Relaxed structures from a DFT study of C on In's site at the I2 stacking fault on (0001) in InN (P63mc)

They can include metastable forms and reference structures, such as a clean host or a free molecule. Learned potentials proposed many of the starting structures, and made any amorphous part.

A guest at one site (CIn95N96, charge +1), relaxed in r2SCAN:
192
Lattice="10.6427 -6.1446 0 0 12.2892 0 -1.7738 -1.0241 22.9259" pbc="T T T"
N 5.319 -3.075 2.144
N 8.872 -3.076 2.136
N 0.003 -0.001 2.146
N 3.547 0 2.147
N 7.09 -0.002 2.147
N 1.776 3.067 2.145
N 5.32 3.069 2.134
N 8.872 3.072 2.143
N 0.001 6.135 2.141
N 3.552 6.135 2.143
N 7.099 6.146 2.145
N 1.775 9.217 2.139
In 8.871 -5.121 2.849
In 7.096 -2.054 2.841
In 3.548 -2.049 2.846
In 8.869 1.022 2.836
In 0 4.089 2.848
In 7.094 4.096 2.838
In 1.776 7.166 2.833
In 5.323 7.168 2.847
In 0.002 10.24 2.847
In 1.775 1.022 2.854
In 5.319 1.027 2.851
In 3.551 4.09 2.851
N 8.871 -5.112 5.02
N 3.547 -2.032 5.016
N 7.092 -2.045 5.016
N 1.774 1.033 5.024
N 5.318 1.041 5.024
N 8.867 1.037 5.007
N 0.001 4.099 5.019
N 3.554 4.1 5.022
N 7.096 4.112 5.01
N 1.778 7.182 5.005
N 5.325 7.184 5.021
N 0.001 10.254 5.019
In 5.312 -3.056 5.725
In 8.866 -3.065 5.72
In 0 0.012 5.722
In 3.547 0.012 5.726
In 7.095 0.007 5.701
In 1.778 3.08 5.722
In 5.334 3.089 5.729
In 8.867 3.086 5.708
In 0.001 6.156 5.693
In 3.55 6.153 5.703
In 7.097 6.156 5.721
In 1.777 9.23 5.71
N 8.86 -3.056 7.895
N 5.29 -3.036 7.907
N 0.001 0.023 7.898
N 3.547 0.03 7.902
N 7.094 0.015 7.871
N 1.784 3.089 7.897
N 5.355 3.109 7.91
N 8.87 3.098 7.883
N 0.001 6.167 7.859
N 3.55 6.16 7.873
N 7.098 6.174 7.899
N 1.775 9.242 7.885
In 8.874 -5.099 8.606
In 3.518 -2.007 8.624
In 7.082 -2.025 8.583
In 1.77 1.046 8.608
In 5.334 1.05 8.577
In 8.87 1.04 8.554
In 0.001 4.122 8.569
In 3.562 4.119 8.584
In 7.127 4.139 8.624
In 1.775 7.184 8.556
In 5.312 7.195 8.576
In 0.001 10.26 8.575
N 8.862 1.046 10.728
N 0.001 4.149 10.731
N 1.782 7.19 10.729
N 8.881 -5.092 10.795
N 3.459 -1.97 10.84
N 7.059 -2.016 10.766
N 1.763 1.052 10.796
N 5.34 1.064 10.756
N 3.585 4.129 10.766
N 7.185 4.175 10.84
N 5.304 7.208 10.755
N 0.001 10.24 10.76
In 7.086 -4.07 11.447
In 8.857 -0.999 11.439
In 3.559 2.075 11.448
In 7.117 2.09 11.445
In 1.787 5.145 11.439
In 0.001 8.181 11.422
In 3.527 8.234 11.445
In 1.658 -0.956 11.546
In 5.286 -0.979 11.469
In 0 2.113 11.527
In 5.358 5.165 11.469
In 8.986 5.189 11.546
N 7.093 -4.084 13.621
N 8.804 -0.965 13.613
N 3.551 2.06 13.622
N 7.114 2.108 13.624
N 0 2.19 13.625
N 1.84 5.179 13.613
N 0 8.15 13.595
N 3.53 8.253 13.624
N 5.192 -0.976 13.652
N 5.451 5.169 13.652
N 1.233 -0.929 13.889
N 9.411 5.216 13.888
In 5.317 -3.043 14.324
In 8.885 -3.043 14.271
In 7.032 0.034 14.315
In 1.758 3.102 14.271
In 5.327 3.101 14.324
In 0 6.096 14.296
In 3.612 6.179 14.315
In 3.393 0.054 14.368
In 8.921 3.01 14.353
In 7.251 6.199 14.368
In 1.723 9.154 14.353
C 0.001 -0.662 14.542
N 0.001 -0.32 15.902
N 5.318 -3.095 16.484
N 8.85 -3.107 16.451
N 3.524 -0.02 16.5
N 7.078 -0.03 16.48
N 1.794 3.037 16.451
N 5.326 3.05 16.484
N 8.87 3 16.494
N 0 6.096 16.465
N 3.565 6.115 16.479
N 7.12 6.125 16.5
N 1.774 9.145 16.494
In 0 2.03 16.994
In 1.762 -1.084 17.094
In 8.882 5.061 17.094
In 7.09 -4.109 17.186
In 5.31 -1.05 17.181
In 8.862 -1.053 17.165
In 3.553 2.036 17.186
In 7.081 2.009 17.195
In 1.782 5.092 17.164
In 5.334 5.094 17.18
In 0.001 8.125 17.202
In 3.563 8.153 17.194
N 0.001 1.976 19.187
N 7.093 -4.122 19.341
N 8.87 -1.055 19.33
N 1.748 -1.046 19.258
N 5.315 -1.049 19.342
N 3.551 2.023 19.341
N 1.774 5.089 19.329
N 5.329 5.095 19.341
N 8.896 5.099 19.258
N 7.095 2.022 19.352
N 0.001 8.158 19.352
N 3.549 8.167 19.352
In 8.889 -3.116 19.994
In 0.001 -0.024 20.023
In 3.53 -0.03 20.015
In 7.095 -0.032 20.045
In 1.754 3.029 19.993
In 5.32 3.049 20.05
In 8.872 3.055 20.024
In 0.001 6.108 20.046
In 3.548 6.113 20.044
In 7.113 6.115 20.015
In 1.771 9.2 20.025
In 5.323 -3.096 20.05
N 5.324 -3.088 22.212
N 8.882 -3.096 22.166
N 0.001 -0.013 22.182
N 3.539 -0.02 22.183
N 7.095 -0.018 22.209
N 1.762 3.049 22.166
N 5.319 3.057 22.211
N 8.87 3.065 22.19
N 0.001 6.127 22.208
N 3.548 6.127 22.207
N 7.105 6.125 22.183
N 1.774 9.21 22.19
In 7.106 -4.114 22.89
In 1.772 -1.037 22.907
In 5.314 -1.036 22.904
In 0.001 2.032 22.906
In 3.538 2.031 22.889
In 7.099 2.035 22.901
In -1.773 5.094 22.897
In 1.775 5.094 22.898
In 5.328 5.11 22.902
In 0.001 8.181 22.895
In 3.545 8.178 22.902
In -1.77 11.252 22.907

A guest at one site (CIn95N96, charge +1), relaxed in r2SCAN:
192
Lattice="10.6427 -6.1446 0 0 12.2892 0 -1.7738 -1.0241 22.9259" pbc="T T T"
In 7.095 0 0.008
In 3.548 6.145 0.008
N 0.001 0.001 2.011
N 5.33 -3.076 2.167
N 8.878 -3.098 2.181
N 3.52 0.006 2.181
N 7.096 0.001 2.193
N 1.765 3.046 2.181
N 5.314 3.068 2.166
N 8.888 3.094 2.181
N 3.548 6.145 2.193
N 0.001 6.154 2.167
N 7.124 6.151 2.181
N 1.756 9.239 2.181
In 8.932 -5.156 2.793
In 3.558 -2.053 2.839
In 1.712 0.989 2.793
In 0.001 4.108 2.839
In 7.086 4.091 2.839
In 0.001 10.313 2.793
In 7.108 -2.06 2.863
In 5.304 1.021 2.862
In 8.874 1.042 2.862
In 3.536 4.084 2.862
In 1.769 7.186 2.863
In 5.339 7.165 2.862
N 9.414 -5.434 5.028
N 3.572 -2.061 5.001
N 7.178 -2.113 5.034
N 1.23 0.711 5.028
N 5.224 0.987 5.034
N 8.885 1.129 5.034
N 3.466 4.032 5.034
N 0 4.125 5.001
N 7.072 4.083 5.002
N 5.42 7.131 5.034
N 1.759 7.273 5.034
N 0 10.87 5.028
C 0.001 0.001 5.121
In 8.98 -3.161 5.725
In 5.354 -3.09 5.722
In 3.416 -0.051 5.725
In 7.096 0.001 5.705
In 1.663 2.984 5.725
In 5.29 3.055 5.722
In 8.891 3.214 5.725
In 3.548 6.145 5.705
In 7.228 6.094 5.725
In 0 6.182 5.722
In 1.753 9.358 5.725
N 5.314 -3.067 7.874
N 8.874 -3.101 7.861
N 3.52 0.012 7.861
N 7.096 0.001 7.858
N 1.77 3.043 7.861
N 5.33 3.078 7.874
N 8.893 3.092 7.861
N 0 6.136 7.874
N 3.548 6.146 7.858
N 7.124 6.156 7.861
N 1.75 9.236 7.861
N 0 0.001 7.962
In 8.923 -5.151 8.605
In 7.104 -2.056 8.561
In 3.538 -2.042 8.581
In 1.72 0.994 8.604
In 5.311 1.022 8.561
In 8.872 1.036 8.561
In 0 4.086 8.581
In 3.54 4.089 8.561
In 7.105 4.103 8.582
In 1.771 7.18 8.561
In 5.333 7.166 8.561
In 0 10.304 8.605
N 3.542 -2.044 10.744
N 7.094 -2.047 10.731
N 5.323 1.025 10.731
N 8.869 1.024 10.731
N 0 4.09 10.744
N 3.549 4.098 10.731
N 7.101 4.1 10.745
N 1.774 7.168 10.731
N 5.32 7.169 10.731
N 8.854 -5.111 10.788
N 1.789 1.033 10.787
N 0 10.225 10.788
In 5.321 -1.021 11.446
In 8.867 -1.024 11.445
In 7.097 2.048 11.447
In 1.776 5.12 11.446
In 5.321 5.123 11.447
In 3.546 8.192 11.445
In 7.086 -4.091 11.461
In 1.767 -1.019 11.469
In 0 2.041 11.469
In 3.556 2.054 11.459
In 8.876 5.125 11.47
In 0 8.183 11.461
N 7.085 -4.09 13.637
N 1.776 -1.025 13.644
N 5.32 -1.022 13.62
N 8.867 -1.025 13.619
N 7.097 2.048 13.622
N 0 2.051 13.644
N 3.556 2.054 13.634
N 1.775 5.119 13.62
N 5.322 5.123 13.622
N 8.867 5.12 13.645
N 0 8.182 13.637
N 3.545 8.193 13.619
In 5.313 -3.067 14.331
In 8.865 -3.071 14.329
In 0 0.001 14.338
In 3.55 0.005 14.33
In 7.095 -0.001 14.325
In 1.779 3.073 14.33
In 5.327 3.076 14.329
In 8.871 3.069 14.331
In -0.001 6.135 14.331
In 3.546 6.146 14.325
In 7.093 6.149 14.331
In 1.772 9.213 14.329
N 5.315 -3.069 16.502
N 8.867 -3.068 16.5
N 0.001 0.001 16.51
N 3.551 0.003 16.502
N 7.095 -0.003 16.497
N 1.778 3.074 16.502
N 5.321 3.073 16.5
N 8.869 3.069 16.504
N -0.001 6.138 16.502
N 3.545 6.146 16.497
N 7.091 6.147 16.504
N 1.776 9.214 16.5
In 7.093 -4.09 17.186
In 1.779 -1.027 17.186
In 5.322 -1.023 17.195
In 8.867 -1.023 17.197
In 3.548 2.049 17.196
In 7.092 2.045 17.187
In 0 2.055 17.186
In 1.775 5.121 17.195
In 5.317 5.12 17.187
In 8.867 5.12 17.186
In 0.004 8.188 17.186
In 3.547 8.192 17.197
N 7.094 -4.087 19.361
N 1.783 -1.028 19.361
N 5.322 -1.023 19.37
N 8.868 -1.021 19.375
N 3.546 2.048 19.374
N 7.087 2.043 19.362
N 0 2.058 19.361
N 1.774 5.121 19.37
N 5.313 5.117 19.362
N 8.868 5.12 19.366
N 0.008 8.188 19.361
N 3.55 8.191 19.375
In 0.011 0.006 20.022
In 8.869 3.06 20.024
In 7.084 6.151 20.024
In 5.322 -3.069 20.059
In 8.869 -3.071 20.056
In 3.549 -0.001 20.058
In 7.093 0 20.06
In 1.773 3.075 20.058
In 5.321 3.072 20.056
In 0.003 6.144 20.059
In 3.546 6.143 20.06
In 1.774 9.217 20.056
N 5.325 -3.069 22.24
N 8.869 -3.072 22.239
N 0.016 0.009 22.198
N 3.548 -0.004 22.239
N 7.091 0.002 22.241
N 1.77 3.075 22.239
N 5.322 3.073 22.239
N 8.869 3.054 22.199
N 0.004 6.146 22.24
N 3.547 6.14 22.241
N 7.079 6.154 22.199
N 1.774 9.217 22.239
In 8.869 5.121 22.792
In 3.552 -4.098 22.916
In 7.095 -4.101 22.913
In 1.77 -1.021 22.912
In 0 2.044 22.912
In 3.544 2.046 22.916
In 7.1 2.051 22.913
In -1.773 5.125 22.916
In 5.326 5.123 22.913
In -0.004 8.196 22.913

A guest at one site (CIn95N96, charge +1), relaxed in r2SCAN:
192
Lattice="10.6427 -6.1446 0 0 12.2892 0 -1.7738 -1.0241 22.9259" pbc="T T T"
In 8.896 -3.088 0.032
In 8.905 3.099 0.021
In 7.136 6.163 0.021
In 1.773 9.249 0.032
N 3.596 0.011 2.134
N 0.086 0.05 2.13
N 1.808 3.109 2.134
N 5.352 -3.051 2.167
N 8.912 -3.141 2.241
N 7.15 -0.004 2.172
N 5.336 3.081 2.152
N 8.925 3.125 2.221
N 0.033 6.161 2.167
N 3.571 6.195 2.172
N 7.168 6.168 2.221
N 1.735 9.289 2.241
In 3.575 -2.02 2.84
In 5.36 1.025 2.841
In 8.91 1.05 2.846
In 0.038 4.107 2.84
In 3.567 4.13 2.841
In 7.097 4.098 2.845
In 5.364 7.192 2.846
In 8.989 -5.195 2.943
In 7.143 -2.06 2.863
In 1.847 1.067 2.892
In 1.787 7.217 2.863
In -0.005 10.383 2.943
N 7.201 -2.134 5.04
N 3.566 -2.036 5.01
N 5.413 0.998 5.009
N 1.918 1.108 4.985
N 8.925 1.069 5.019
N 0.019 4.107 5.01
N 7.056 4.074 5.009
N 3.571 4.19 5.009
N 5.388 7.195 5.019
N 1.752 7.304 5.04
N 9.217 -5.545 5.263
N -0.193 10.755 5.263
In 8.997 -3.17 5.741
In 5.351 -3.052 5.715
In 3.569 0.034 5.653
In 7.165 -0.036 5.698
In 5.279 3.048 5.688
In 1.813 3.074 5.653
In 8.792 3.083 5.739
In 7.066 6.073 5.739
In 0.032 6.161 5.715
In 3.551 6.224 5.698
In 1.752 9.377 5.741
C 10.065 5.812 5.918
N -0.283 -0.163 7.274
N 3.532 -0.032 7.833
N 1.738 3.076 7.833
N 5.312 -3.082 7.877
N 8.875 -3.101 7.876
N 7.087 -0.029 7.863
N 5.278 3.048 7.859
N 8.808 3.04 7.881
N -0.013 6.142 7.877
N 7.036 6.109 7.881
N 3.518 6.153 7.863
N 1.752 9.237 7.876
In 1.775 1.025 8.388
In 8.827 -5.158 8.474
In -0.054 10.224 8.474
In 3.546 -2.055 8.578
In 7.092 -2.069 8.569
In 5.308 0.999 8.551
In 8.847 0.996 8.585
In -0.007 4.099 8.578
In 3.519 4.098 8.551
In 7.037 4.064 8.594
In 1.754 7.178 8.569
In 5.285 7.164 8.585
N 8.876 -5.155 10.644
N 1.713 0.989 10.579
N -0.027 10.265 10.644
N 3.539 -2.059 10.739
N 7.095 -2.065 10.736
N 5.296 1.003 10.721
N 8.849 1.021 10.747
N -0.014 4.095 10.739
N 3.516 4.086 10.721
N 1.759 7.177 10.736
N 5.308 7.154 10.747
N 7.062 4.078 10.751
In 7.101 -4.121 11.42
In 1.752 -1.029 11.395
In 5.317 -1.041 11.448
In -0.016 2.033 11.395
In 3.5 2.021 11.383
In 1.756 5.126 11.448
In 8.845 5.107 11.422
In -0.019 8.211 11.42
In 8.858 -1.028 11.457
In 7.064 2.028 11.454
In 5.288 5.104 11.454
In 3.538 8.186 11.457
N 7.102 -4.11 13.593
N 1.762 -1.023 13.571
N 5.32 -1.032 13.616
N 8.865 -1.025 13.623
N -0.005 2.038 13.571
N 3.52 2.033 13.563
N 7.079 2.04 13.621
N 1.765 5.124 13.616
N 5.305 5.112 13.621
N 8.862 5.117 13.591
N -0.008 8.206 13.593
N 3.545 8.19 13.623
In 5.328 -3.082 14.317
In 8.871 -3.079 14.31
In -0.006 -0.003 14.302
In 3.538 -0.008 14.303
In 7.089 -0.007 14.332
In 1.762 3.068 14.303
In 5.295 3.057 14.307
In 8.856 3.071 14.314
In 3.539 6.144 14.332
In 7.087 6.134 14.314
In -0.006 6.156 14.317
In 1.769 9.223 14.31
N 5.328 -3.073 16.485
N 8.874 -3.07 16.479
N 0.004 0.003 16.473
N 3.551 0.002 16.475
N 7.099 0.001 16.497
N 1.777 3.075 16.475
N 5.317 3.07 16.476
N 8.869 3.075 16.482
N 3.55 6.148 16.497
N 7.097 6.144 16.482
N 0.002 6.151 16.485
N 1.778 9.22 16.479
In 7.102 -4.096 17.184
In 1.778 -1.022 17.18
In 5.325 -1.025 17.187
In 8.876 -1.022 17.192
In 3.548 2.049 17.186
In 0.004 2.052 17.18
In 7.094 2.053 17.185
In 1.775 5.125 17.187
In 5.324 5.118 17.185
In 8.873 5.124 17.18
In 0.003 8.199 17.184
In 3.552 8.198 17.192
N 7.109 -4.091 19.354
N 1.792 -1.021 19.351
N 5.341 -1.021 19.361
N 8.884 -1.015 19.368
N 0.011 2.063 19.351
N 3.564 2.058 19.358
N 7.105 2.059 19.357
N 1.786 5.137 19.361
N 5.335 5.124 19.357
N 8.883 5.129 19.351
N 0.011 8.203 19.354
N 3.563 8.202 19.368
In 0.018 0.011 20.036
In 3.566 0.006 20.047
In 1.788 3.086 20.047
In 8.882 3.081 20.05
In 7.109 6.152 20.05
In 5.342 -3.068 20.064
In 8.877 -3.066 20.06
In 7.11 0.014 20.061
In 5.337 3.082 20.068
In 0.014 6.161 20.064
In 3.567 6.151 20.061
In 1.783 9.221 20.06
N 5.36 -3.071 22.245
N 8.875 -3.064 22.237
N 0.034 0.02 22.202
N 3.582 0.009 22.217
N 7.121 0.029 22.241
N 1.798 3.098 22.217
N 8.889 3.093 22.223
N 0.02 6.178 22.245
N 3.585 6.153 22.241
N 7.123 6.152 22.223
N 1.783 9.219 22.237
N 5.351 3.09 22.25
In 3.57 -4.081 22.918
In -1.733 -1 22.896
In 1.801 -1.009 22.904
In 5.352 -1.016 22.92
In 0.026 2.065 22.904
In 3.565 2.059 22.906
In -1.75 5.133 22.918
In 1.796 5.144 22.92

A guest at one site (CIn95N96, charge +1), relaxed in r2SCAN:
192
Lattice="10.6427 -6.1446 0 0 12.2892 0 -1.7738 -1.0241 22.9259" pbc="T T T"
In 8.873 -3.095 0.022
In 3.53 0.008 0.023
In 7.098 -0.001 0.009
In 1.773 3.05 0.023
In 8.888 3.084 0.021
In 3.55 6.144 0.009
In 7.116 6.153 0.021
In 1.758 9.229 0.022
N 0.002 -0.001 2.078
N 5.33 -3.077 2.169
N 8.883 -3.127 2.218
N 3.497 0.016 2.218
N 7.097 0 2.194
N 1.764 3.017 2.218
N 5.317 3.068 2.169
N 8.912 3.109 2.217
N 3.55 6.144 2.194
N 0.002 6.152 2.169
N 7.15 6.161 2.217
N 1.735 9.254 2.217
In 3.558 -2.054 2.845
In 0.002 4.106 2.845
In 7.089 4.091 2.845
In 8.963 -5.174 2.941
In 7.114 -2.065 2.863
In 1.684 0.97 2.941
In 5.301 1.018 2.863
In 8.877 1.046 2.863
In 3.533 4.079 2.863
In 1.77 7.19 2.863
In 5.346 7.162 2.864
In 0.002 10.346 2.94
N 3.577 -2.065 5.007
N 7.173 -2.107 5.037
N 5.235 0.987 5.037
N 8.884 1.118 5.037
N 3.474 4.038 5.037
N 0.002 4.128 5.007
N 7.07 4.08 5.007
N 5.412 7.132 5.037
N 1.763 7.262 5.037
N 9.353 -5.399 5.196
N 1.294 0.745 5.196
N 0.002 10.796 5.196
In 8.972 -3.157 5.714
In 5.354 -3.09 5.714
C 0.003 0 5.717
In 3.426 -0.047 5.714
In 7.097 0 5.696
In 1.675 2.988 5.714
In 5.293 3.054 5.714
In 8.893 3.202 5.714
In 3.55 6.144 5.696
In 7.221 6.098 5.714
In 0.002 6.179 5.714
In 1.754 9.346 5.714
N 0.002 -0.001 7.294
N 5.335 -3.079 7.872
N 8.891 -3.079 7.858
N 3.534 -0.015 7.858
N 7.098 0 7.855
N 1.756 3.065 7.857
N 5.312 3.065 7.872
N 8.867 3.093 7.858
N 3.55 6.144 7.855
N 7.113 6.13 7.858
N 0.002 6.157 7.872
N 1.781 9.237 7.858
In 8.925 -5.152 8.426
In 1.722 0.993 8.425
In 0.002 10.302 8.425
In 3.566 -2.058 8.578
In 7.114 -2.053 8.556
In 5.312 1.011 8.556
In 8.867 1.04 8.555
In 0.002 4.115 8.578
In 3.533 4.092 8.556
In 7.081 4.087 8.579
In 1.781 7.184 8.555
In 5.335 7.156 8.555
N 8.909 -5.143 10.615
N 1.737 1.001 10.614
N 0.002 10.284 10.615
N 3.559 -2.054 10.739
N 7.112 -2.052 10.725
N 5.313 1.012 10.725
N 8.867 1.039 10.724
N 0.002 4.107 10.739
N 3.534 4.092 10.725
N 7.088 4.09 10.739
N 1.781 7.183 10.725
N 5.335 7.156 10.724
In 7.129 -4.115 11.393
In 1.773 -1.023 11.401
In 5.335 -1.034 11.445
In 8.873 -1.009 11.444
In 0.002 2.044 11.402
In 3.517 2.029 11.392
In 7.083 2.041 11.445
In 1.774 5.135 11.445
In 5.311 5.111 11.445
In 8.874 5.122 11.401
In 0.002 8.229 11.393
In 3.564 8.186 11.444
N 7.113 -4.106 13.575
N 1.773 -1.022 13.578
N 5.328 -1.03 13.616
N 8.872 -1.017 13.614
N 0.002 2.044 13.578
N 3.531 2.037 13.573
N 7.089 2.044 13.616
N 1.774 5.127 13.616
N 5.317 5.115 13.616
N 8.874 5.122 13.578
N 0.002 8.211 13.575
N 3.557 8.19 13.614
In 5.338 -3.082 14.309
In 8.876 -3.072 14.303
In 0.003 0 14.3
In 3.547 -0.005 14.306
In 7.097 -0.002 14.327
In 1.771 3.072 14.306
In 5.305 3.061 14.306
In 8.868 3.076 14.303
In 3.548 6.145 14.327
In 7.099 6.14 14.303
In 0.001 6.162 14.309
In 1.78 9.221 14.303
N 5.326 -3.076 16.483
N 8.872 -3.07 16.476
N 0.004 0.001 16.474
N 3.55 0 16.48
N 7.097 -0.004 16.497
N 1.776 3.072 16.48
N 5.314 3.066 16.479
N 8.87 3.071 16.477
N 0.001 6.148 16.483
N 3.547 6.146 16.497
N 7.096 6.144 16.477
N 1.779 9.217 16.476
In 7.101 -4.096 17.182
In 1.777 -1.026 17.179
In 5.321 -1.027 17.188
In 8.874 -1.025 17.192
In 0.001 2.049 17.179
In 3.545 2.045 17.195
In 7.092 2.049 17.179
In 1.772 5.12 17.188
In 5.322 5.115 17.179
In 8.872 5.121 17.175
In 0.005 8.196 17.182
In 3.55 8.195 17.192
N 7.1 -4.092 19.355
N 1.779 -1.029 19.354
N 5.322 -1.025 19.367
N 8.872 -1.025 19.373
N 3.548 2.047 19.374
N 7.091 2.048 19.354
N 0 2.053 19.353
N 1.774 5.119 19.367
N 5.32 5.115 19.354
N 8.871 5.12 19.35
N 0.008 8.192 19.355
N 3.55 8.193 19.373
In 0.007 0.002 20.037
In 8.87 3.067 20.036
In 7.092 6.146 20.036
In 5.329 -3.074 20.065
In 8.871 -3.076 20.069
In 3.546 -0.006 20.066
In 7.094 0.004 20.061
In 1.77 3.071 20.066
In 5.325 3.073 20.068
In 0.004 6.149 20.065
In 3.552 6.14 20.061
In 1.773 9.219 20.069
N 5.336 -3.076 22.247
N 0.007 0.002 22.207
N 3.541 -0.01 22.248
N 7.093 0.011 22.245
N 1.763 3.069 22.248
N 8.871 3.066 22.207
N 3.558 6.135 22.245
N 7.092 6.147 22.207
N 0.005 6.156 22.247
N 8.871 -3.082 22.255
N 5.331 3.076 22.254
N 1.768 9.221 22.255
In 3.552 -4.099 22.919
In 3.547 2.046 22.92
In -1.772 5.123 22.919
In 8.871 5.12 22.859

A guest at one site (CIn95N96, charge +1), relaxed in r2SCAN:
192
Lattice="10.6427 -6.1446 0 0 12.2892 0 -1.7738 -1.0241 22.9259" pbc="T T T"
In 0.048 0.028 0.018
In 3.5 0.028 0.017
In 1.774 3.018 0.017
N 5.318 -3.074 2.136
N 7.095 0.005 2.135
N 8.873 3.071 2.136
N -0.003 6.143 2.136
N 3.552 6.142 2.135
N 7.096 6.149 2.136
N 8.869 -3.071 2.151
N -0.016 -0.009 2.195
N 3.565 -0.01 2.194
N 1.774 3.093 2.194
N 5.322 3.073 2.151
N 1.775 9.217 2.151
In 7.09 -2.044 2.839
In 1.775 1.025 2.837
In 8.869 1.024 2.84
In 7.101 4.1 2.84
In 1.775 7.162 2.839
In 5.321 7.169 2.84
In 8.864 -5.12 2.863
In 3.551 -2.052 2.864
In 5.327 1.024 2.863
In -0.001 4.102 2.864
In 3.55 4.102 2.863
In -0.002 10.237 2.863
N 8.863 -5.117 5.03
N 3.55 -2.055 5.03
N 7.094 -2.045 5.009
N 1.775 1.025 5.018
N 5.329 1.027 5.029
N 8.869 1.024 5.01
N -0.005 4.102 5.03
N 3.554 4.102 5.029
N 7.097 4.097 5.009
N 1.775 7.166 5.009
N 5.321 7.168 5.01
N 0 10.234 5.03
In 5.327 -3.075 5.714
In 8.865 -3.068 5.716
In 0.002 0.001 5.705
In 3.548 0.001 5.707
In 7.099 -0.001 5.717
In 1.775 3.073 5.707
In 5.325 3.074 5.717
In 8.866 3.07 5.714
In 3.549 6.149 5.717
In 7.091 6.143 5.714
In 0 6.151 5.714
In 1.776 9.211 5.716
N 5.33 -3.076 7.885
N 8.869 -3.068 7.887
N 0 0 7.879
N 3.551 -0.002 7.881
N 7.098 -0.001 7.889
N 1.774 3.076 7.881
N 5.319 3.071 7.887
N 8.865 3.071 7.884
N 3.548 6.148 7.889
N 7.092 6.142 7.884
N 0.001 6.154 7.885
N 1.777 9.215 7.887
In 8.868 -5.12 8.568
In 3.555 -2.051 8.57
In 7.097 -2.048 8.586
In 1.776 1.025 8.565
In 5.321 1.023 8.579
In 8.869 1.026 8.585
In 0.002 4.104 8.57
In 3.546 4.097 8.579
In 7.09 4.094 8.577
In 1.775 7.171 8.586
In 5.323 7.168 8.585
In 0 10.24 8.568
N 8.868 -5.119 10.75
N 1.776 1.026 10.748
N 0 10.239 10.75
N 3.56 -2.055 10.751
N 7.098 -2.049 10.767
N 5.321 1.023 10.763
N 8.869 1.027 10.766
N 0.001 4.111 10.751
N 3.546 4.096 10.763
N 7.084 4.09 10.756
N 1.775 7.171 10.767
N 5.324 7.168 10.766
In 1.784 -1.029 11.424
In 0.001 2.06 11.424
In 8.86 5.115 11.427
In 7.098 -4.097 11.46
In 5.324 -1.024 11.461
In 8.869 -1.022 11.461
In 3.546 2.047 11.456
In 7.093 2.046 11.461
In 1.776 5.123 11.461
In 5.318 5.12 11.461
In 0.001 8.196 11.46
In 3.55 8.192 11.461
N 7.097 -4.097 13.649
N 1.789 -1.032 13.605
N 5.323 -1.02 13.648
N 8.866 -1.025 13.648
N 3.547 2.048 13.646
N 7.098 2.046 13.648
N 0.001 2.066 13.605
N 1.778 5.12 13.648
N 5.321 5.124 13.648
N 8.855 5.112 13.607
N 0 8.194 13.649
N 3.546 8.191 13.648
In 0.001 0 14.21
In 5.319 -3.07 14.332
In 8.874 -3.074 14.327
In 3.544 -0.002 14.326
In 7.096 0 14.347
In 1.77 3.07 14.326
In 5.324 3.074 14.331
In 8.869 3.077 14.327
In 0.001 6.141 14.332
In 3.548 6.145 14.347
In 7.099 6.142 14.327
In 1.775 9.222 14.327
N 0 0 16.354
N 5.314 -3.068 16.507
N 8.888 -3.093 16.521
N 3.52 -0.005 16.52
N 7.095 0 16.532
N 1.755 3.051 16.52
N 5.329 3.077 16.507
N 8.878 3.099 16.521
N 0 6.136 16.507
N 3.548 6.145 16.532
N 7.123 6.139 16.521
N 1.765 9.244 16.521
In 1.713 -0.988 17.133
In 0.001 1.977 17.133
In 8.931 5.156 17.133
In 7.086 -4.091 17.179
In 5.305 -1.02 17.202
In 8.874 -1.041 17.202
In 3.558 2.054 17.178
In 7.108 2.061 17.202
In 1.769 5.104 17.202
In 5.339 5.125 17.202
In 0 8.182 17.179
In 3.536 8.206 17.202
N 7.071 -4.082 19.34
N 3.573 2.063 19.34
N 0 8.165 19.34
N 8.885 -1.127 19.373
N 5.224 -0.986 19.373
N -1.229 -0.709 19.369
N 1.229 -0.709 19.369
N 0 1.419 19.369
N 7.177 2.114 19.373
N 1.758 5.017 19.373
N 5.419 5.159 19.373
N 3.466 8.258 19.373
C 0 0 19.459
In 7.095 0 20.044
In 3.548 6.145 20.044
In 8.89 -3.212 20.064
In 5.29 -3.054 20.062
In 3.416 0.053 20.064
In 1.754 2.932 20.064
In 5.354 3.091 20.062
In 8.981 3.16 20.064
In 0 6.108 20.062
In 7.227 6.197 20.064
In 1.663 9.305 20.064
N 5.328 -3.076 22.215
N 8.891 -3.091 22.199
N 3.521 -0.009 22.199
N 7.096 0 22.196
N 1.753 3.053 22.199
N 5.316 3.069 22.215
N 8.875 3.1 22.199
N 3.548 6.145 22.196
N 7.122 6.136 22.199
N 0 6.152 22.215
N 1.768 9.245 22.199
N 0 0 22.341
In 3.538 -4.089 22.898
In 7.104 -4.101 22.92
In 5.31 -1.018 22.897
In 3.54 2.044 22.92
In 7.106 2.056 22.898
In -1.772 5.108 22.898
In 1.773 5.108 22.897
In 5.333 5.126 22.898
In 0.001 8.202 22.92
